Relaxed point defects in Sc2Ni2Sn (P4/mbm)

Each is one defect in a periodic cell, named by the atoms that it adds and removes. Nearby atoms may have rearranged, and its site needn't be the most stable one. Unless it was free, the lattice is the bulk crystal's, which may come from another functional.

One interstitial H atom (HNi8Sc8Sn4), relaxed in r2SCAN with the lattice free:
21
Lattice="0 0 -6.5934 -7.1566 -0.0245 16.4835 0.0244 7.1567 -16.4835" pbc="T T T"
Sc -2.391 6.013 -14.836
Ni -0.889 4.558 -13.188
Sc -2.399 6.03 -11.54
Ni -0.889 4.558 -9.891
Ni -4.482 6.328 -9.869
Sc -1.192 2.486 -8.243
Sn -0.029 0.085 -6.583
Sn -3.593 3.649 -6.583
Ni -4.482 6.328 -6.616
Sc -1.195 2.483 -4.946
Sn -0.029 0.085 -3.31
Sn -3.593 3.649 -3.31
H -2.698 0.98 -1.649
Sc -5.965 4.845 -1.649
Ni -2.708 0.97 0.064
Sc -4.822 1.263 1.647
Sc -5.955 4.855 1.647
Ni -2.708 0.97 3.231
Ni -6.277 2.765 3.295
Sc -4.805 1.255 4.944
Ni -6.277 2.765 6.593
